Relaxed point defects in Cu13Ge2 (P-1)

Each is one defect in a periodic cell, named by the atoms that it adds and removes. Nearby atoms may have rearranged, and its site needn't be the most stable one. Unless it was free, the lattice is the bulk crystal's, which may come from another functional.

One interstitial S atom (Cu65Ge10S), relaxed in r2SCAN with the lattice free:
76
Lattice="5.0945 -4.1508 6.4457 8.1808 -2.3582 -6.5262 0.8991 8.6035 6.5219" pbc="T T T"
Ge 8.128 -2.377 -3.976
Cu 6.758 -0.161 -3.903
Cu 10.364 -2.301 -2.647
Ge 9.005 -0.079 -2.573
Ge 4.536 -0.017 -2.539
Cu 8.13 -2.234 -1.354
Cu 9.59 -4.276 -1.279
Cu 6.711 -0.099 -1.313
Cu 2.29 -0.052 -1.235
Cu 5.255 2.066 -1.243
S 8.772 3.423 -0.499
Cu 13.255 -6.488 -0.098
Cu 10.391 -2.283 -0.067
Cu 5.938 -2.222 -0.071
Cu 8.943 -0.18 -0.052
Cu 11.834 -4.353 -0.023
Cu 4.467 -0.068 -0.007
Cu 3.025 2.09 0.029
Cu 7.369 1.855 0.105
Cu 11.167 -0.151 1.148
Cu 9.624 -4.348 1.248
Cu 8.131 -2.28 1.176
Cu 12.584 -2.322 1.162
Cu 6.628 -0.136 1.225
Cu 2.22 -0.002 1.275
Cu 0.804 2.125 1.333
Cu 5.242 2.089 1.299
Cu 6.839 6.284 1.287
Cu 9.824 1.945 1.395
Cu 8.237 4.139 1.501
Ge 8.762 -0.185 2.429
Cu 10.357 -2.23 2.482
Cu 5.963 -2.117 2.514
Ge 4.398 -0.076 2.527
Cu 7.445 -4.291 2.559
Cu 7.503 2.042 2.644
Cu 3.054 2.127 2.579
Cu 10.6 4.132 2.637
Cu 1.609 4.224 2.614
Cu 6.029 4.196 2.563
Ge 4.571 6.249 2.563
Cu 10.819 -0.087 3.724
Cu 12.531 -2.118 3.814
Cu 8.124 -2.11 3.9
Cu 3.694 -2.037 3.921
Cu 6.637 -0.013 3.894
Ge 5.319 2.218 3.924
Cu 3.853 4.275 3.905
Cu 6.788 6.37 3.888
Ge 9.721 2.205 3.951
Cu 8.245 4.262 3.959
Cu 13.004 0.459 4.394
Cu 4.438 0.031 5.172
Cu 8.848 0.006 5.203
Cu 3.067 2.115 5.177
Cu 7.501 2.145 5.224
Cu 6.074 4.324 5.236
Cu 4.604 6.394 5.2
Cu 5.931 -2.012 5.269
Cu 11.828 2.295 5.259
Cu 1.817 4.156 5.254
Cu 11.158 0.022 6.383
Cu 5.268 2.184 6.383
Cu 6.677 0.036 6.486
Cu 9.689 2.137 6.494
Cu 8.275 4.28 6.487
Cu 3.899 4.311 6.564
Cu 2.594 6.468 6.627
Cu 8.896 0.015 7.692
Cu 7.494 2.17 7.726
Cu 6.115 4.326 7.783
Cu 4.664 6.403 7.8
Ge 5.228 2.068 8.755
Cu 3.877 4.353 9.142
Cu 7.429 2.252 10.348
Ge 6.224 4.647 10.397
